Relaxed structures from a DFT study of Co(CO)2 adsorbed on Co/Si-terminated CoSi(100) precovered with 8.5 SiCl per nm²

They can include metastable forms and reference structures, such as a clean host or a free molecule. Learned potentials proposed many of the starting structures, and made any amorphous part.

A slab (C2Cl10Co49O2Si58), relaxed in rev-vdW-DF2 with the first 48 atoms held:
121
Lattice="12.4992 0 0 -3.1248 9.3744 0 0 0 25" pbc="T T F"
Co 0 2.219 6
Co 6.25 2.219 6
Co 3.125 5.344 6
Co 9.374 5.344 6
Co 0 8.469 6
Co 6.25 8.469 6
Si 0.983 0 6.055
Si 7.232 0 6.055
Si 4.107 3.125 6.055
Si 10.357 3.125 6.055
Si 0.983 6.25 6.055
Si 7.232 6.25 6.055
Si 4.687 0.58 6.874
Si 10.937 0.58 6.874
Co 2.468 1.562 6.929
Co 8.718 1.562 6.929
Si 1.562 3.704 6.874
Si 7.812 3.704 6.874
Co -0.657 4.687 6.929
Co 5.593 4.687 6.929
Si -1.562 6.829 6.874
Si 4.687 6.829 6.874
Co 2.468 7.812 6.929
Co 8.718 7.812 6.929
Co 4.687 2.468 8.21
Co 10.937 2.468 8.21
Co 1.562 5.593 8.21
Co 7.812 5.593 8.21
Co -1.562 8.718 8.21
Co 4.687 8.718 8.21
Si 0.58 1.562 8.264
Si 6.829 1.562 8.264
Si 3.704 4.687 8.264
Si 9.954 4.687 8.264
Si 0.58 7.812 8.264
Si 6.829 7.812 8.264
Co 5.344 0 9.139
Co 11.594 0 9.139
Si 3.125 0.983 9.084
Si 9.374 0.983 9.084
Co 2.219 3.125 9.139
Co 8.469 3.125 9.139
Si 0 4.107 9.084
Si 6.25 4.107 9.084
Co -0.906 6.25 9.139
Co 5.344 6.25 9.139
Si 3.125 7.232 9.084
Si 9.374 7.232 9.084
Co 0.01 2.228 10.443
Co 6.255 2.227 10.427
Co 3.125 5.327 10.412
Co 9.371 5.32 10.437
Co 0.012 8.465 10.415
Co 6.254 8.477 10.392
Si 7.23 0.01 10.452
Si 4.115 3.134 10.489
Si 10.351 3.117 10.498
Si 0.982 6.247 10.495
Si 7.238 6.25 10.488
Si -2.137 9.373 10.477
Si 4.687 0.591 11.298
Si 10.947 0.574 11.299
Co 8.726 1.549 11.324
Si 1.589 3.711 11.302
Si 7.809 3.708 11.321
Co 5.619 4.695 11.337
Si -1.546 6.759 11.284
Si 4.66 6.813 11.283
Co 2.457 7.822 11.324
Co 8.735 7.817 11.337
Co 2.476 1.554 11.381
Co -0.652 4.651 11.4
Co 4.672 8.708 12.538
Co 4.691 2.479 12.616
Co 1.599 5.584 12.635
Si 6.809 7.919 12.604
Co -1.544 8.569 12.58
Si 6.838 1.527 12.717
Si 0.62 1.607 12.716
Co 10.94 2.376 12.659
Si 3.726 4.682 12.736
Co 7.846 5.674 12.699
Si 9.934 4.618 12.779
Si 0.614 7.798 12.763
Co 5.264 0.053 13.488
Si 3.042 0.747 13.493
Co 8.446 3.05 13.503
Si 0.087 3.943 13.544
Si 6.321 4.129 13.515
Co 5.37 6.196 13.504
Si 9.44 7.106 13.484
Co 11.748 0.004 13.647
Si 9.18 0.911 13.63
Co 2.295 3.113 13.639
Co -0.861 6.092 13.636
Si 3.129 7.316 13.555
Co 6.137 2.331 14.838
Si 7.072 6.676 14.839
Si -1.984 9.169 14.787
Si 1.074 6.24 14.941
Si 11.424 1.881 14.979
Si 3.939 2.236 15.055
Si 4.214 5.965 15.351
Si 7.038 8.971 15.363
Si 9.502 3.132 15.475
Si -1.475 4.979 15.459
Si 2.408 4.437 15.593
C 6.636 0.882 15.741
C 6.027 3.284 16.303
Cl 1.25 7.693 16.432
O 6.991 0.135 16.541
Cl 0.33 2.084 16.535
Cl 8.036 5.846 16.497
Cl -1.921 8.309 16.65
Cl 3.572 1.406 16.947
Cl 4.713 6.745 17.195
O 5.899 3.777 17.337
Cl -0.973 5.267 17.449
Cl 7.31 9.172 17.417
Cl 8.958 2.827 17.463
Cl 2.334 4.299 17.684

A slab (C2Cl10Co49O2Si58), relaxed in rev-vdW-DF2 with the first 48 atoms held:
121
Lattice="12.4992 0 0 -3.1248 9.3744 0 0 0 25" pbc="T T F"
Co 0 2.219 6
Co 6.25 2.219 6
Co 3.125 5.344 6
Co 9.374 5.344 6
Co 0 8.469 6
Co 6.25 8.469 6
Si 0.983 0 6.055
Si 7.232 0 6.055
Si 4.107 3.125 6.055
Si 10.357 3.125 6.055
Si 0.983 6.25 6.055
Si 7.232 6.25 6.055
Si 4.687 0.58 6.874
Si 10.937 0.58 6.874
Co 2.468 1.562 6.929
Co 8.718 1.562 6.929
Si 1.562 3.704 6.874
Si 7.812 3.704 6.874
Co -0.657 4.687 6.929
Co 5.593 4.687 6.929
Si -1.562 6.829 6.874
Si 4.687 6.829 6.874
Co 2.468 7.812 6.929
Co 8.718 7.812 6.929
Co 4.687 2.468 8.21
Co 10.937 2.468 8.21
Co 1.562 5.593 8.21
Co 7.812 5.593 8.21
Co -1.562 8.718 8.21
Co 4.687 8.718 8.21
Si 0.58 1.562 8.264
Si 6.829 1.562 8.264
Si 3.704 4.687 8.264
Si 9.954 4.687 8.264
Si 0.58 7.812 8.264
Si 6.829 7.812 8.264
Co 5.344 0 9.139
Co 11.594 0 9.139
Si 3.125 0.983 9.084
Si 9.374 0.983 9.084
Co 2.219 3.125 9.139
Co 8.469 3.125 9.139
Si 0 4.107 9.084
Si 6.25 4.107 9.084
Co -0.906 6.25 9.139
Co 5.344 6.25 9.139
Si 3.125 7.232 9.084
Si 9.374 7.232 9.084
Co 0.023 2.24 10.44
Co 6.272 2.219 10.414
Co 3.131 5.335 10.442
Co 6.239 8.449 10.432
Co -0.043 8.453 10.388
Si 0.965 0.018 10.496
Si 7.23 0.019 10.462
Si 4.12 3.132 10.482
Si 10.368 3.142 10.501
Co 9.375 5.337 10.451
Si 0.975 6.212 10.486
Si 7.24 6.225 10.5
Si 4.68 0.576 11.274
Si 10.94 0.592 11.278
Co 2.47 1.544 11.337
Co 8.722 1.547 11.303
Si 1.585 3.684 11.333
Si 7.818 3.695 11.303
Si -1.578 6.815 11.315
Si 4.702 6.818 11.275
Co 2.495 7.813 11.291
Co -0.648 4.682 11.437
Co 5.613 4.695 11.365
Co 8.744 7.814 11.35
Si 0.513 7.864 12.507
Co 4.753 2.427 12.558
Co 11.036 2.431 12.622
Si 6.826 7.821 12.633
Si 3.739 4.683 12.74
Co 1.572 5.582 12.662
Co 7.818 5.581 12.73
Co -1.599 8.696 12.739
Co 4.665 8.683 12.676
Si 6.822 1.489 12.846
Si 9.976 4.647 12.813
Si 0.677 1.549 12.879
Si 9.346 0.948 13.449
Co 8.502 3.012 13.448
Si 3.161 7.123 13.369
Co 11.516 0 13.546
Si 3.153 0.994 13.537
Si 6.4 3.876 13.532
Si 9.346 7.168 13.52
Co 2.088 9.188 13.533
Co 2.327 3.086 13.608
Si 0.175 3.946 13.638
Co -0.902 6.26 13.703
Co 5.306 6.348 13.86
Si 1.178 6.902 14.672
Co 4.521 3.826 14.755
Si 7.411 6.308 14.886
Si 5.177 8.467 14.901
Si 11.415 1.686 15.045
Si -1.113 8.129 14.964
C 2.748 3.225 15.418
Si -1.317 4.69 15.385
Si 9.508 2.966 15.462
Si 7.451 8.598 15.487
Si 0.907 9.227 15.468
Si 4.501 5.662 15.838
C 5.393 3.085 16.073
Cl 2.147 6.181 16.493
Cl 3.996 9.045 16.505
Cl 0.222 1.711 16.634
O 2.467 3.132 16.554
Cl 7.922 5.28 16.615
Cl -2.109 7.936 16.76
O 5.953 2.653 16.985
Cl 9.038 2.49 17.443
Cl -0.713 4.985 17.354
Cl 4.054 0.269 17.484
Cl 7.433 8.734 17.566
Cl 4.961 5.978 17.821

A slab (C2Cl10Co49O2Si58), relaxed in rev-vdW-DF2 with the first 48 atoms held:
121
Lattice="12.4992 0 0 -3.1248 9.3744 0 0 0 25" pbc="T T F"
Co 0 2.219 6
Co 6.25 2.219 6
Co 3.125 5.344 6
Co 9.374 5.344 6
Co 0 8.469 6
Co 6.25 8.469 6
Si 0.983 0 6.055
Si 7.232 0 6.055
Si 4.107 3.125 6.055
Si 10.357 3.125 6.055
Si 0.983 6.25 6.055
Si 7.232 6.25 6.055
Si 4.687 0.58 6.874
Si 10.937 0.58 6.874
Co 2.468 1.562 6.929
Co 8.718 1.562 6.929
Si 1.562 3.704 6.874
Si 7.812 3.704 6.874
Co -0.657 4.687 6.929
Co 5.593 4.687 6.929
Si -1.562 6.829 6.874
Si 4.687 6.829 6.874
Co 2.468 7.812 6.929
Co 8.718 7.812 6.929
Co 4.687 2.468 8.21
Co 10.937 2.468 8.21
Co 1.562 5.593 8.21
Co 7.812 5.593 8.21
Co -1.562 8.718 8.21
Co 4.687 8.718 8.21
Si 0.58 1.562 8.264
Si 6.829 1.562 8.264
Si 3.704 4.687 8.264
Si 9.954 4.687 8.264
Si 0.58 7.812 8.264
Si 6.829 7.812 8.264
Co 5.344 0 9.139
Co 11.594 0 9.139
Si 3.125 0.983 9.084
Si 9.374 0.983 9.084
Co 2.219 3.125 9.139
Co 8.469 3.125 9.139
Si 0 4.107 9.084
Si 6.25 4.107 9.084
Co -0.906 6.25 9.139
Co 5.344 6.25 9.139
Si 3.125 7.232 9.084
Si 9.374 7.232 9.084
Co 0.028 2.218 10.437
Co 6.255 2.212 10.417
Co 3.124 5.336 10.427
Co 9.4 5.344 10.416
Co -0.005 8.469 10.448
Co 6.255 8.469 10.397
Si 4.106 9.369 10.445
Si 10.373 3.148 10.46
Si 4.111 3.15 10.488
Si 0.986 6.244 10.522
Si 7.24 6.253 10.477
Si -2.147 9.371 10.494
Si 4.695 0.613 11.283
Si 10.943 0.579 11.269
Co 8.727 1.56 11.28
Si 1.582 3.719 11.302
Si 7.813 3.681 11.288
Co 5.608 4.697 11.342
Si -1.548 6.804 11.305
Si 4.667 6.814 11.307
Co 2.451 1.585 11.376
Co -0.618 4.685 11.375
Co 2.451 7.819 11.351
Co 8.706 7.817 11.378
Co 10.95 2.441 12.547
Co 4.667 8.724 12.547
Co 4.736 2.529 12.611
Co 7.911 5.545 12.588
Si 6.883 1.525 12.719
Si 0.547 1.573 12.748
Co 1.613 5.518 12.71
Si 6.786 7.933 12.68
Co -1.596 8.648 12.699
Si 9.984 4.61 12.764
Si 3.758 4.708 12.809
Si 0.609 7.766 12.772
Si 3.082 0.723 13.36
Si 9.344 0.915 13.427
Co 5.246 0.104 13.494
Co 8.521 3.011 13.509
Si 6.368 4.145 13.52
Co 5.462 6.243 13.546
Si 9.425 7.066 13.489
Si 0.038 3.92 13.58
Co -0.898 6.153 13.592
Si 3.125 7.366 13.602
Co 8.424 9.36 13.671
Co 2.301 3.059 13.926
Si 7.364 6.516 14.644
Si 4.193 2.109 14.826
Co 6.303 2.356 14.886
Si -2.186 9.112 14.904
Si 0.927 6.304 14.984
Si -1.328 4.836 15.412
Si 4.265 6.105 15.371
Si 10.887 0.999 15.546
Si 9.635 3.024 15.473
Si 1.622 1.816 15.627
Si 2.43 4.652 15.61
C 6.837 0.935 15.812
C 6.061 3.308 16.339
Cl 1.179 7.807 16.423
Cl 7.955 5.919 16.514
O 7.104 0.158 16.617
Cl -2.122 8.086 16.703
Cl 3.361 1.413 16.956
Cl 7.091 9.177 17.095
Cl 0.168 2.106 17.17
Cl 4.75 6.773 17.254
O 5.822 3.763 17.371
Cl -0.91 5.231 17.428
Cl 8.964 2.983 17.479
Cl 2.396 4.396 17.699

A slab (C2Cl10Co49O2Si58), relaxed in rev-vdW-DF2 with the first 48 atoms held:
121
Lattice="12.4992 0 0 -3.1248 9.3744 0 0 0 25" pbc="T T F"
Co 0 2.219 6
Co 6.25 2.219 6
Co 3.125 5.344 6
Co 9.374 5.344 6
Co 0 8.469 6
Co 6.25 8.469 6
Si 0.983 0 6.055
Si 7.232 0 6.055
Si 4.107 3.125 6.055
Si 10.357 3.125 6.055
Si 0.983 6.25 6.055
Si 7.232 6.25 6.055
Si 4.687 0.58 6.874
Si 10.937 0.58 6.874
Co 2.468 1.562 6.929
Co 8.718 1.562 6.929
Si 1.562 3.704 6.874
Si 7.812 3.704 6.874
Co -0.657 4.687 6.929
Co 5.593 4.687 6.929
Si -1.562 6.829 6.874
Si 4.687 6.829 6.874
Co 2.468 7.812 6.929
Co 8.718 7.812 6.929
Co 4.687 2.468 8.21
Co 10.937 2.468 8.21
Co 1.562 5.593 8.21
Co 7.812 5.593 8.21
Co -1.562 8.718 8.21
Co 4.687 8.718 8.21
Si 0.58 1.562 8.264
Si 6.829 1.562 8.264
Si 3.704 4.687 8.264
Si 9.954 4.687 8.264
Si 0.58 7.812 8.264
Si 6.829 7.812 8.264
Co 5.344 0 9.139
Co 11.594 0 9.139
Si 3.125 0.983 9.084
Si 9.374 0.983 9.084
Co 2.219 3.125 9.139
Co 8.469 3.125 9.139
Si 0 4.107 9.084
Si 6.25 4.107 9.084
Co -0.906 6.25 9.139
Co 5.344 6.25 9.139
Si 3.125 7.232 9.084
Si 9.374 7.232 9.084
Co 0.015 2.199 10.43
Co 6.243 2.235 10.428
Co 9.381 5.309 10.423
Co 3.134 5.353 10.422
Si 7.245 6.234 10.448
Co 0.01 8.47 10.42
Co 6.249 8.466 10.422
Si 7.231 0.016 10.485
Si 10.365 3.095 10.465
Si 4.111 3.162 10.483
Si 0.991 6.269 10.482
Si -2.134 9.356 10.481
Si 10.926 0.544 11.307
Si 4.679 0.608 11.289
Co 8.699 1.591 11.347
Si 1.588 3.702 11.288
Si 7.772 3.723 11.3
Co -0.612 4.637 11.328
Si -1.527 6.743 11.29
Si 4.648 6.862 11.319
Co 8.764 7.78 11.331
Co 2.453 7.855 11.35
Co 2.468 1.551 11.392
Co 5.588 4.747 11.372
Co 10.959 2.383 12.637
Co 4.623 2.486 12.601
Co 1.595 5.587 12.6
Si 6.896 7.716 12.576
Co -1.547 8.538 12.602
Co 4.711 8.752 12.627
Si 0.598 1.562 12.694
Si 6.796 1.609 12.697
Si 10.007 4.595 12.651
Si 3.699 4.724 12.74
Co 7.842 5.582 12.655
Si 0.619 7.817 12.79
Si 3.01 0.746 13.535
Si 0.06 3.936 13.498
Si 9.426 7.091 13.535
Co 5.328 0.094 13.609
Si 9.192 1.143 13.565
Co 2.228 3.111 13.613
Co 8.379 3.258 13.625
Si 6.16 4.245 13.616
Co -0.803 6.043 13.595
Si 3.084 7.313 13.585
Co 8.513 9.31 13.572
Co 5.307 6.399 13.658
Si 6.321 8.462 14.686
Co 5.985 2.326 14.772
Si -2.102 9.13 14.787
Si 8.471 5.227 14.893
Si 1.061 6.234 14.945
Si 11.377 1.677 14.954
Si 3.826 2.314 15.111
C 6.15 0.42 15.291
Si 9.553 2.926 15.531
Si -1.696 5.122 15.459
Si 4.217 5.858 15.481
Si 2.334 4.393 15.607
O 3.51 9.297 16.235
C 6.063 2.846 16.447
Cl 1.041 7.551 16.547
Cl 0.142 2.007 16.583
Cl -2.172 8.243 16.649
Cl 7.495 5.63 16.664
Cl 6.624 8.788 16.714
Cl 3.406 1.329 16.918
Cl 4.422 6.524 17.414
Cl 9.014 2.631 17.505
Cl -1.233 5.275 17.471
O 5.974 3.116 17.564
Cl 2.096 4.19 17.678

A slab (Cl10Co48Si58), relaxed in rev-vdW-DF2 with the first 48 atoms held:
116
Lattice="12.4992 0 0 -3.1248 9.3744 0 0 0 25" pbc="T T F"
Co 0 2.219 6
Co 6.25 2.219 6
Co 3.125 5.344 6
Co 9.374 5.344 6
Co 0 8.469 6
Co 6.25 8.469 6
Si 0.983 0 6.055
Si 7.232 0 6.055
Si 4.107 3.125 6.055
Si 10.357 3.125 6.055
Si 0.983 6.25 6.055
Si 7.232 6.25 6.055
Si 4.687 0.58 6.874
Si 10.937 0.58 6.874
Co 2.468 1.562 6.929
Co 8.718 1.562 6.929
Si 1.562 3.704 6.874
Si 7.812 3.704 6.874
Co -0.657 4.687 6.929
Co 5.593 4.687 6.929
Si -1.562 6.829 6.874
Si 4.687 6.829 6.874
Co 2.468 7.812 6.929
Co 8.718 7.812 6.929
Co 4.687 2.468 8.21
Co 10.937 2.468 8.21
Co 1.562 5.593 8.21
Co 7.812 5.593 8.21
Co -1.562 8.718 8.21
Co 4.687 8.718 8.21
Si 0.58 1.562 8.264
Si 6.829 1.562 8.264
Si 3.704 4.687 8.264
Si 9.954 4.687 8.264
Si 0.58 7.812 8.264
Si 6.829 7.812 8.264
Co 5.344 0 9.139
Co 11.594 0 9.139
Si 3.125 0.983 9.084
Si 9.374 0.983 9.084
Co 2.219 3.125 9.139
Co 8.469 3.125 9.139
Si 0 4.107 9.084
Si 6.25 4.107 9.084
Co -0.906 6.25 9.139
Co 5.344 6.25 9.139
Si 3.125 7.232 9.084
Si 9.374 7.232 9.084
Co 0.016 2.223 10.431
Co 6.247 2.217 10.409
Co 3.11 5.347 10.429
Co 9.384 5.347 10.438
Co -0.021 8.436 10.424
Co 6.232 8.46 10.416
Si 7.217 0.011 10.488
Si 4.105 3.135 10.499
Si 10.361 3.144 10.492
Si 0.973 6.224 10.501
Si 7.243 6.239 10.486
Si -2.141 9.365 10.493
Si 4.684 0.585 11.263
Si 10.924 0.599 11.267
Co 2.5 1.515 11.338
Co 8.703 1.542 11.304
Si 1.575 3.705 11.286
Si 7.799 3.693 11.291
Co 5.591 4.685 11.337
Si -1.57 6.811 11.331
Si 4.693 6.832 11.286
Co 2.522 7.791 11.326
Co -0.655 4.688 11.424
Co 8.76 7.826 11.356
Co 10.993 2.44 12.61
Si 0.582 7.79 12.605
Si 6.833 7.854 12.591
Co 4.749 2.466 12.652
Co 1.568 5.58 12.7
Co 7.881 5.6 12.653
Co 4.669 8.716 12.724
Si 0.639 1.505 12.762
Si 3.741 4.744 12.803
Si 9.967 4.653 12.791
Co -1.578 8.639 12.777
Si 6.841 1.541 12.87
Co 2.256 3.044 13.377
Co 2.154 9.299 13.41
Co 11.521 0.037 13.545
Si 9.327 0.951 13.482
Co 8.451 3.04 13.451
Si 6.326 4.037 13.482
Co 5.389 6.266 13.513
Si 3.128 7.159 13.534
Si 3.146 0.866 13.556
Si 0.111 3.925 13.592
Si 9.302 7.189 13.607
Co -0.902 6.179 13.792
Si 3.921 2.929 14.732
Si 7.231 6.231 14.845
Si 1.194 6.321 14.903
Si 5.265 8.05 14.932
Si 11.49 1.83 14.998
Si -0.928 8.136 14.981
Si 9.434 2.891 15.444
Si -1.543 4.747 15.449
Si 7.502 8.617 15.42
Si 1.321 8.749 15.371
Cl 0.509 1.984 16.436
Cl 4.838 3.184 16.544
Cl 1.867 5.259 16.558
Cl 7.499 5.35 16.704
Cl 4.296 7.838 16.754
Cl -1.923 8.145 16.785
Cl 8.617 2.321 17.271
Cl 1.456 9.289 17.365
Cl -1.242 5.006 17.487
Cl 7.595 8.894 17.47
